Relaxed crystal structures

Zr3Mo2Si3 (P63/mcm), no spin, relaxed in PBE:
{"group": "P6_3/mcm", "cell": {"a": 7.742, "c": 5.27}, "sites": [["Mo", "4d", "1/3", "2/3", 0], ["Zr", "6g", 0.251, 0, 0.25], ["Si", "6g", 0.6012, 0, 0.25]]}

ZrSiSb (P4/nmm), relaxed in PBE:
{"group": "P4/nmm", "origin": 2, "cell": {"a": 3.759, "c": 8.7}, "sites": [["Si", "2a", 0.75, 0.25, 0], ["Zr", "2c", 0.25, 0.25, 0.243], ["Sb", "2c", 0.25, 0.25, 0.6089]]}

Y3Zr2Si3 (P63/mcm), relaxed in PBE:
{"group": "P6_3/mcm", "cell": {"a": 8.32, "c": 5.913}, "sites": [["Zr", "4d", "1/3", "2/3", 0], ["Y", "6g", 0.2468, 0, 0.25], ["Si", "6g", 0.5989, 0, 0.25]]}

ZrPd2Si2 (I4/mmm), no spin, relaxed in PBE:
{"group": "I4/mmm", "cell": {"a": 3.955, "c": 10.264}, "sites": [["Zr", "2a", 0, 0, 0], ["Pd", "4d", 0, 0.5, 0.25], ["Si", "4e", 0, 0, 0.3886]]}

ThAu2Si2 (I4/mmm), no spin, relaxed in PBE:
{"group": "I4/mmm", "cell": {"a": 4.37, "c": 10.156}, "sites": [["Th", "2a", 0, 0, 0], ["Au", "4d", 0, 0.5, 0.25], ["Si", "4e", 0, 0, 0.3858]]}

ZrPdAuSi2 (I-4m2), relaxed in PBE:
{"group": "I-4m2", "cell": {"a": 3.984, "c": 10.517}, "sites": [["Zr", "2a", 0, 0, 0], ["Pd", "2c", 0, 0.5, 0.25], ["Au", "2d", 0, 0.5, 0.75], ["Si", "4e", 0, 0, 0.3921]]}
